Relaxed structures: amorphous Hf59Si15Ta14Ti12 oxide

A learned potential made each cell by melting and quenching, and DFT then relaxed it at 0 K.

A cell of the glass, with its volume free (Hf19O66Si5Ta4Ti4), relaxed in r2SCAN+rVV10:
98
Lattice="10.7484 0 0 0 10.7484 0 0 0 10.7484" pbc="T T T"
O 8.484 4.454 0.122
O 7.248 10.684 0.153
O 4.576 1.04 0.266
Ta 4.488 3.146 0.276
O 0.653 6.039 0.296
Hf 2.382 8.211 0.408
Si 8.131 6.938 0.947
O 2.776 2.653 0.977
O 6.678 6.273 1.006
O 8.176 8.569 1.068
Ta 2.996 0.499 1.247
O 3.996 6.87 1.18
Ti 10.719 10.152 1.191
Ta 0.614 2.93 1.543
O 0.581 8.424 1.459
O 3.451 9.483 1.56
O 1.015 0.978 1.67
Hf 7.566 3.443 1.711
O 5.433 3.66 1.779
O 9.563 2.821 1.891
O 9.1 6.368 2.163
Hf 7.554 10.228 2.194
Hf 0.433 6.407 2.288
O 9.499 10.549 2.337
O 7.207 1.605 2.499
O 0.914 4.451 2.576
Si 3.926 6.728 2.793
O 2.305 7.07 2.899
O 3.139 0.931 3.107
O 7.456 4.71 3.309
O 5.789 10.218 3.273
O 7.235 8.128 3.44
O 4.386 5.38 3.513
O 4.574 7.928 3.649
O 10.59 7.298 3.993
Si 5.868 8.79 4.058
Hf 8.493 6.667 4.245
Ti 6.918 1.419 4.392
O 1.907 9.679 4.408
O 8.024 10.677 4.394
Si 2.52 0.405 4.503
Hf 5.817 4.457 4.469
O 5.268 2.501 4.676
Hf 1.728 7.724 4.87
O 7.85 2.804 5.135
O 1.91 5.673 5.067
O 1.463 1.438 5.172
O 6.729 6.065 5.415
O 3.749 0.422 5.622
O 8.702 8.234 5.635
O 9.575 5.689 5.746
O 5.921 8.949 5.69
O 6.34 0.673 6.075
O 3.35 7.9 6.158
Hf 0.698 5.161 6.421
Hf 7.957 10.072 6.357
O 0.217 3.163 6.56
O 5.197 4.153 6.615
Si 1.439 2.031 6.696
Hf 4.964 2.013 6.711
O 0.776 7.402 6.687
O 9.179 0.819 6.753
Hf 4.277 9.669 6.772
Hf 8.878 2.714 6.875
O 2.879 2.807 6.963
Hf 9.458 7.295 7.233
Ti 6.496 5.875 7.305
O 7.726 4.517 7.373
O 7.54 7.259 7.839
O 2.474 9.523 7.76
O 1.04 1.023 7.872
O 2.104 5.367 7.941
O 4.622 6.359 7.982
Hf 2.562 7.418 8.014
O 4.735 0.341 8.097
O 7 2.207 8.063
O 9.633 9.119 8.056
Hf 3.86 4.441 8.172
O 10.323 5.7 8.253
O 7.226 10.252 8.326
O 9.295 3.379 8.836
Hf 0.727 10.006 8.789
O 4.625 2.707 8.975
Ti 7.493 3.737 9.19
O 6.311 5.159 9.243
O 1.167 8.073 9.396
Hf 6.151 0.882 9.478
O 3.664 7.883 9.664
Hf 8.11 9.092 9.725
O 6.322 8.251 9.926
Ta 10.112 5.087 10.001
O 3.913 4.801 10.23
O 8.945 6.858 10.241
Hf 5.283 6.675 10.272
O 9.96 10.225 10.285
O 6.63 2.674 10.597
O 0.451 3.538 10.553
O 1.862 10.287 10.578

A cell of the glass, with its volume free (Hf19O66Si5Ta4Ti4), relaxed in r2SCAN+rVV10:
98
Lattice="10.7254 0 0 0 10.7254 0 0 0 10.7254" pbc="T T T"
Hf 6.712 0.743 0.196
O 2.582 4.944 0.408
O 10.585 10.579 0.454
Si 0.047 1.483 0.586
Hf 4.232 8.84 0.719
O 1.563 1.994 0.796
O 9.774 2.802 0.787
O 0.249 6.856 0.769
O 4.171 2.991 0.977
O 2.543 10.107 1.03
O 4.919 0.148 1.089
Ta 7.254 7.892 1.141
Hf 0.916 8.856 1.062
Ta 3.249 1.23 1.205
Si 7.624 4.865 1.303
O 6.005 4.98 1.425
O 2.568 7.604 1.566
Ta 1.638 5.879 1.726
O 8.122 6.323 1.823
O 5.484 7.755 1.851
O 8.242 9.164 1.961
O 7.55 1.009 2.113
Ti 4.677 4.16 2.294
O 10.493 1.219 2.407
O 8.16 3.864 2.483
O 0.274 4.472 2.541
O 0.034 9.123 2.808
Ta 9.78 2.951 2.856
O 3.078 1.434 3.033
O 3.209 5.161 3.045
Hf 9.117 10.528 3.144
O 5.555 3.149 3.405
O 0.803 6.682 3.412
Hf 6.677 1.592 4.017
O 8.768 1.785 4.206
O 7.319 10.276 4.273
Hf 10.536 5.368 4.582
O 10.52 3.297 4.662
Hf 0.71 8.364 4.652
O 2.615 7.464 4.837
O 5.106 8.811 4.84
O 10.273 10.263 4.84
O 2.706 9.933 4.872
Ti 3.12 5.126 4.985
O 5.088 0.935 5.083
Hf 3.09 1.302 5.051
O 3.216 3.35 5.201
O 7.471 7.841 5.312
Si 6.625 9.19 5.298
Si 3.595 8.644 5.379
O 8.693 4.771 5.519
O 10.053 7.132 5.454
O 1.389 5.231 5.813
O 4.498 5.787 5.86
O 7.101 2.152 5.979
O 1.33 1.225 6.135
Si 0.211 0.06 6.228
Hf 9.063 2.813 6.222
Hf 8.012 6.386 6.589
O 0.839 9.311 6.662
O 6.61 9.986 6.748
O 3.664 8.328 7.01
O 3.686 0.942 7.121
O 9.775 0.715 7.171
Hf 5.71 1.184 7.166
O 6.593 5.089 7.358
O 10.46 3.563 7.499
Hf 4.951 6.23 7.766
Hf 1.209 4.96 7.854
O 6.467 7.537 7.863
O 9.175 5.929 8.071
O 0.973 6.963 8.125
O 5.176 2.924 8.235
O 8.116 3.025 8.166
O 9.09 8.859 8.164
O 3.157 5.383 8.334
Hf 2.093 8.594 8.298
Ti 2.425 1.386 8.364
O 2.133 3.205 8.486
Hf 7.166 9.214 8.696
O 1.541 10.568 8.717
O 6.042 0.295 8.924
Ti 6.59 3.841 8.963
Hf 10.083 10.403 9.072
Hf 9.617 3.528 9.461
Hf 10.024 6.959 9.51
O 10.575 1.705 9.6
O 5.293 5.116 9.574
Hf 3.674 3.829 9.722
O 0.19 5.014 9.675
O 3.478 8.286 9.711
O 3.475 1.573 9.823
O 0.417 8.694 9.783
O 8.298 10.662 9.943
O 8.203 7.644 10.204
O 6.614 2.597 10.418
O 8.123 4.657 10.479
O 6.153 9.028 10.547

A cell of the glass, with its volume free (Hf19O69Si4Ta6Ti4), relaxed in r2SCAN+rVV10:
102
Lattice="10.7758 0 0 0 10.7758 0 0 0 10.7758" pbc="T T T"
O 2.129 10.701 0.25
Hf 6.665 7.158 0.324
O 7.98 8.8 0.592
O 8.846 0.45 0.652
Ta 1.02 5.243 0.731
Hf 4.623 3.77 0.76
O 2.489 3.697 0.906
O 6.248 10.54 1.009
O 2.435 6.45 1.136
Hf 9.709 7.712 1.121
O 0.404 9.166 1.175
O 3.579 9.046 1.424
Hf 9.742 2.124 1.527
O 8.206 6.267 1.505
O 10.619 4.042 1.71
O 5.517 7.58 1.842
O 0.759 1.471 1.988
O 4.542 5.269 2.184
Hf 7.866 10.14 2.236
O 0.062 6.456 2.416
Ta 3.753 7.202 2.387
Hf 1.96 9.966 2.356
O 4.998 2.882 2.501
O 8.481 3.331 2.791
O 9.102 8.695 2.927
O 8.945 0.884 3.042
Hf 9.252 5.231 3.037
O 2.964 0.705 3.077
O 2.095 8.132 3.244
Ta 4.368 4.087 3.789
O 2.633 3.434 3.932
O 6.871 9.506 3.857
O 3.151 5.906 4.017
Hf 1.604 1.73 4.058
O 4.504 7.964 4.152
O 0.84 10.483 4.231
Ti 8.633 2.2 4.341
O 8.294 6.385 4.322
Hf 1.236 6.725 4.479
O 10.692 5.161 4.721
Si 5.549 9.082 4.69
O 10.409 2.398 4.769
O 5.592 5.336 4.814
Hf 8.441 8.176 4.909
O 4.665 10.37 5.029
O 5.422 2.88 5.1
O 10.65 8.155 5.109
O 7.529 1.104 5.287
O 8.275 3.764 5.471
Si 0.306 9.698 5.564
O 6.394 8.062 5.676
Hf 4.268 6.656 5.827
Hf 5.498 1.072 6.033
O 2.203 1.873 6.006
O 9.587 10.22 6.025
O 2.345 7.162 6.063
Hf 6.475 4.216 6.303
Hf 10.238 3.944 6.357
O 1.447 9.733 6.71
O 4.136 4.476 6.825
O 6.5 10.249 6.921
O 8.498 7.742 6.966
O 1.409 4.379 7.146
Hf 8.245 0.426 7.221
O 4.453 8.297 7.158
O 5.85 6.247 7.293
O 6.848 2.078 7.377
Ti 2.786 2.837 7.353
O 10.06 2.185 7.486
O 4.39 1.807 7.579
O 9.221 4.958 7.676
Ti 2.849 9.022 7.724
Hf 6.568 8.316 7.834
O 0.512 6.723 7.912
Si 1.579 5.605 8.257
O 6.353 4.137 8.359
O 3.107 6.198 8.426
Hf 9.38 6.758 8.49
Ta 4.799 5.354 8.682
O 8.044 9.642 8.66
O 3.603 10.235 8.745
O 1.933 2.178 8.8
O 0.115 0.19 9.016
Si 10.125 1.64 9.012
O 8.524 1.247 9.142
Ta 5.711 2.353 9.07
O 7.503 6.921 9.262
O 1.969 8.405 9.296
O 6.042 0.49 9.428
O 4.117 3.663 9.353
O 1.398 4.834 9.677
O 10.016 8.407 9.84
O 5.656 8.634 9.837
Ta 0.737 9.517 10.055
Ti 7.591 10.52 10.205
O 10.597 2.394 10.37
O 5.28 5.662 10.511
O 10.337 6.155 10.645
Hf 4.481 10.258 10.65
O 4.069 1.613 10.723
O 6.33 3.005 10.72
Hf 2.036 1.958 10.759

A cell of the glass, with its volume free (Hf19O66Si5Ta4Ti4), relaxed in r2SCAN+rVV10:
98
Lattice="10.7943 0 0 0 10.7943 0 0 0 10.7943" pbc="T T T"
O 3.86 6.849 0.104
O 3.697 4.08 0.428
O 6.287 6.108 0.451
O 0.846 5.109 0.669
Ti 8.105 6.994 0.884
Hf 0.266 9.171 0.887
O 9.016 9.504 0.945
O 10.142 7.143 0.964
O 2.588 9.159 1.022
Si 7.881 10.623 1.225
O 4.183 0.628 1.372
Si 3.397 7.819 1.353
Hf 8.035 3.358 1.511
Hf 4.667 5.375 1.453
O 1.561 2.291 1.571
O 8.594 5.302 1.566
O 8.131 1.39 1.719
O 6.065 3.846 1.982
O 10.084 3.369 2.142
O 2.781 6.582 2.242
O 4.769 8.059 2.188
Hf 10.531 5.479 2.288
O 7.466 7.635 2.371
O 6.846 10.312 2.489
Si 0.692 2.799 2.826
O 0.568 9.271 2.858
Ta 4.082 0.92 3.185
O 1.412 4.268 3.195
O 9.315 10.791 3.235
Hf 6.146 8.692 3.415
O 3.863 2.785 3.466
O 4.454 5.158 3.528
O 7.794 3.145 3.641
O 0.743 6.609 3.74
O 2.394 0.472 3.753
Ti 5.591 3.532 3.767
Hf 7.779 1.03 3.928
Ti 2.514 5.588 3.88
Si 10.2 9.658 3.88
O 5.813 1.577 3.977
O 0.455 2.093 4.242
O 9.693 5.049 4.224
O 9.368 8.282 4.256
O 4.556 9.951 4.311
Ta 10.181 6.853 5.144
O 6.301 7.702 5.116
O 7.406 10.154 5.203
O 10.559 10.34 5.347
Hf 1.397 0.765 5.462
Hf 8.567 3.931 5.463
O 6.444 4.229 5.478
O 2.591 5.671 5.635
O 8.591 1.738 5.676
Si 3.875 10.077 5.836
O 3.797 0.92 6.058
O 2.311 9.691 6.085
O 8.834 5.997 6.271
O 0.604 7.572 6.266
Ta 6.692 8.823 6.575
Hf 8.948 0.018 6.867
O 4.871 9.397 6.883
O 9.756 3.653 7.109
O 8.605 8.623 7.052
O 1.595 1.703 7.217
O 3.75 3.784 7.226
Hf 5.795 4.395 7.392
Hf 2.865 5.656 7.668
Hf 3.668 1.895 7.849
O 6.512 7.306 7.775
O 7.124 10.546 7.752
O 5.874 2.533 7.88
Hf 1.255 8.672 7.949
O 10.654 10.323 7.886
O 2.861 7.562 7.963
O 7.596 4.733 8.167
Hf 8.55 6.749 8.205
O 8.916 1.484 8.418
O 4.719 5.702 8.542
O 10.464 7.296 8.473
Ta 9.202 3.502 8.885
O 2.272 10.297 8.901
Hf 0.685 0.972 9.06
Hf 6.852 1.172 9.131
O 1.603 5.136 9.107
O 4.808 0.824 9.201
O 2.518 1.962 9.602
O 9.543 5.327 9.589
O 0.026 2.883 9.728
Hf 5.566 7.256 9.679
O 7.714 7.577 9.929
Ti 0.39 6.342 10.007
O 1.118 8.043 10.121
O 4.905 9.048 10.061
O 7.8 2.935 10.25
Hf 3.649 10.472 10.401
O 7.038 0.016 10.673
O 0.423 0.105 10.792
Hf 1.893 3.489 10.792

A cell of the glass, with its volume free (Hf19O66Si5Ta4Ti4), relaxed in r2SCAN+rVV10:
98
Lattice="10.6345 0 0 0 10.6345 0 0 0 10.6345" pbc="T T T"
O 7.471 9.288 0.117
O 8.146 4.564 0.307
O 3.95 1.828 0.392
Ti 0.453 0.219 0.494
Ta 8.52 2.622 0.584
O 2.458 10.258 0.684
O 9.203 0.811 0.977
O 1.328 6.831 1
Hf 7.867 6.408 1.115
O 3.824 8.208 1.174
O 1.169 1.652 1.341
O 10.406 9.307 1.289
Hf 5.385 2.765 1.425
O 1.928 4.233 1.486
O 6.031 7.223 1.588
Si 3.006 9.294 1.947
Ta 8.356 9.847 1.851
Si 0.956 3.041 2.058
O 9.951 3.198 2.068
O 7.379 3.034 2.195
O 4.562 4.414 2.183
O 8.586 7.985 2.245
O 9.572 5.731 2.413
Hf 0.055 7.47 2.361
O 6.696 10.5 2.398
O 1.873 8.61 2.848
O 7.101 5.508 3.024
O 3.817 10.095 3.097
O 5.156 1.853 3.202
Hf 2.871 4.893 3.232
Hf 8.666 4.227 3.466
Ta 5.698 6.773 3.455
O 1.631 3.116 3.566
O 3.772 6.763 3.648
O 8.93 10.308 3.672
O 1.253 6.111 4.005
O 6.204 8.424 4.014
Hf 5.494 10.379 4.002
O 0.045 8.444 4.267
O 0.621 0.507 4.49
Si 10.158 9.943 4.671
O 3.929 4.191 4.802
Hf 2.131 7.869 4.766
Hf 5.49 2.871 4.903
O 10.004 3.475 4.968
O 7.444 3.259 5.075
O 8.778 5.673 5.161
Hf 1.069 2.217 5.383
O 5.958 6.089 5.4
O 5.41 1.045 5.615
O 4.807 9.374 5.911
Hf 0.011 5.511 6.042
O 2.814 1.712 6.157
O 1.673 4.316 6.158
O 9.743 9.806 6.232
O 3.36 6.836 6.302
O 0.902 7.268 6.345
O 2.328 9.371 6.323
Ti 7.507 5.84 6.465
Hf 8.809 2.852 6.718
Hf 3.496 4.813 6.746
O 10.385 1.568 6.882
O 5.088 3.399 6.914
Hf 3.819 0.287 6.986
O 7.22 7.576 6.968
Hf 5.184 7.781 7.022
O 10.096 4.186 7.441
O 7.513 4.282 7.655
O 9.15 6.419 7.698
O 7.521 1.634 7.778
Ta 1.939 8.079 7.835
O 5.144 5.834 7.936
Ti 10.169 10.521 7.89
Ti 6.141 2.828 8.289
O 5.224 1.186 8.363
O 0.51 9.038 8.531
O 3.772 8.231 8.553
O 6.146 8.929 8.567
O 8.58 9.967 8.607
O 1.564 6.457 8.667
O 2.941 0.279 8.835
O 3.258 4.386 8.788
Hf 8.166 7.921 8.843
Hf 9.365 4.94 9.243
Hf 6.766 0.102 9.305
Si 4.657 5.099 9.313
O 0.222 0.712 9.48
O 9.041 2.821 9.456
O 5.625 3.899 9.831
O 6.795 6.794 9.87
O 0.363 4.456 10.093
Si 3.599 0.422 10.306
O 9.257 6.869 10.256
Hf 1.959 5.506 10.393
O 4.117 6.142 10.404
Hf 5.196 8.047 10.427
O 4.977 10.167 10.44
O 6.837 1.768 10.612

A cell of the glass, with its volume free (Hf19O66Si5Ta4Ti4), relaxed in r2SCAN+rVV10:
98
Lattice="10.9 0 0 0 10.9 0 0 0 10.9" pbc="T T T"
O 9.568 10.62 0.002
O 1.696 3.101 0.236
O 5.368 7.034 0.225
O 3.912 2.066 0.839
O 1.742 6.792 0.924
Hf 9.558 1.324 1.039
Hf 5.899 2.47 0.971
Ti 1.701 4.905 0.959
O 3.479 4.787 1.289
Hf 1.711 9.104 1.296
O 1.767 0.151 1.483
O 7.669 1.546 1.506
O 9.313 3.849 1.495
O 6.232 9.666 1.573
Hf 3.946 6.75 1.714
O 3.518 8.655 1.758
Hf 2.087 2.001 1.87
O 6.46 4.157 1.881
O 0.001 1.956 2.452
O 1.124 4.187 2.544
Hf 6.984 0.034 2.839
O 0.348 8.795 2.758
O 9.072 10.733 2.81
O 5.638 1.604 3.018
O 5.253 6.525 3.121
Ta 10.04 3.615 3.301
Ti 6.111 4.983 3.389
O 9.83 5.472 3.646
O 2.717 5.952 3.618
O 2.951 2.582 3.679
O 8.923 7.911 3.814
Ta 10.021 9.518 3.901
O 8.62 2.908 4.25
Ti 2.171 4.181 4.271
O 2.693 8.541 4.411
O 7.366 5.801 4.466
Si 8.856 6.452 4.5
O 7.049 10.198 4.619
O 5.17 4.1 4.698
O 4.365 10.77 4.685
Hf 4.67 1.897 4.789
O 0.457 3.478 4.832
O 0.504 10.655 4.824
Si 2.67 7.014 4.865
Hf 2.503 10.206 5.484
O 1.274 6.668 5.641
O 3.794 6.543 5.941
O 9.841 9.019 5.856
O 2.492 4.182 6.036
O 6.21 7.711 6.037
Hf 5.746 9.571 5.982
O 9.017 0.737 6.129
O 9.334 6.393 6.069
O 3.045 1.328 6.242
O 6.07 1.771 6.204
Hf 8.017 2.528 6.25
Hf 5.814 5.792 6.311
O 7.294 4.401 6.595
O 3.818 9.404 6.817
Hf 0.684 3.329 6.936
Hf 0.003 7.585 6.868
Ta 10.406 10.687 6.907
O 1.189 9.435 6.961
O 9.606 3.598 7.111
O 0.536 1.295 7.253
Hf 2.752 5.706 7.632
O 4.638 4.814 7.709
O 6.387 10.357 7.706
Si 2.925 1.416 7.867
O 0.83 5.026 7.907
Hf 8.665 5.307 7.9
O 7.72 2.085 8.24
O 6.817 6.193 8.241
O 1.62 7.381 8.246
O 2.176 2.781 8.39
Ta 6.192 1.128 8.492
O 4.4 1.943 8.484
O 9.934 6.859 8.49
O 9.753 9.749 8.484
O 4.089 7.174 8.618
O 2.614 0.105 8.687
Hf 3.052 9.009 8.695
Hf 5.292 5.768 9.447
O 2.963 5.138 9.695
O 8.571 4.677 9.804
O 4.625 9.502 9.912
Hf 3.441 3.224 10.02
Hf 0.51 7.012 9.964
O 7.604 8.987 10.025
Si 9.196 9.342 10.005
O 1.656 8.817 10.233
O 6.211 1.082 10.334
O 5.38 3.842 10.302
O 9.995 2.518 10.404
O 10.03 8.143 10.733
Si 9.676 4.057 10.784
O 0.035 5.139 10.768
Ti 5.967 8.89 10.87
